BaLi4P2 (Cmmm)

BaLi4P2 was built from CaAg4P2 (Cmmm; itself a constructed crystal) by replacing Ag by Li, then replacing Ca by Ba.

Method
We optimised the atoms and lattice with plane-wave r2SCAN+D3(BJ) in VASP, keeping the symmetry. We then ran vdW-DF3-opt1 (Quantum ESPRESSO) on the result. For comparison we relaxed it with rev-vdW-DF2 (Quantum ESPRESSO).

Computing times, on virtual CPUs of a shared Intel Xeon server
Method | k-points | One run
r2SCAN+D3(BJ) (VASP) | 10×10×10 | not given
r2SCAN+D3(BJ) (GPAW) | 10×10×10 | not given
rev-vdW-DF2 (Quantum ESPRESSO) | 10×10×10 | 6.3 min on 8 CPUs
vdW-DF3-opt1 (Quantum ESPRESSO) | 10×10×10 | 7.4 min on 6 CPUs
One run is the wall time to compute the 7-atom cell from scratch, at fixed geometry with those k-points, plus any analysis of its bands, orbitals and charges, which differs between methods.

The formation energy's elemental references include orthorhombic P. vdW-DF3-opt1 is a nonlocal van der Waals functional of the third generation, whose exchange and kernel were fitted together to molecular dimers. The density of states is a broadened average over interpolated bands, and can be 20% or more from the value at the Fermi level itself.

Structure
The crystal is orthorhombic (Cmmm). Its primitive cell in POSCAR format:
BaLi4P2
1.0
2.1405 -7.7531 0
2.1405 7.7531 0
0 0 4.2973
P Ba Li
2 1 4
Direct
0.6264 0.3736 0.5
0.3736 0.6264 0.5
0 0 0
0.6775 0.3225 0
0.3225 0.6775 0
0.8 0.2 0.5
0.2 0.8 0.5

Properties
Formation energy (eV/atom): r2SCAN+D3(BJ) gives −0.793, rev-vdW-DF2 gives −0.692
Volume per atom (Å³): r2SCAN+D3(BJ) gives 20.38, rev-vdW-DF2 gives 20.70
Density of states at E_F (states/eV per atom): r2SCAN+D3(BJ) gives 0.07, rev-vdW-DF2 gives 0.16, vdW-DF3-opt1 gives 0.15

It has no band gap in r2SCAN+D3(BJ), and the states at the Fermi level are mainly P p.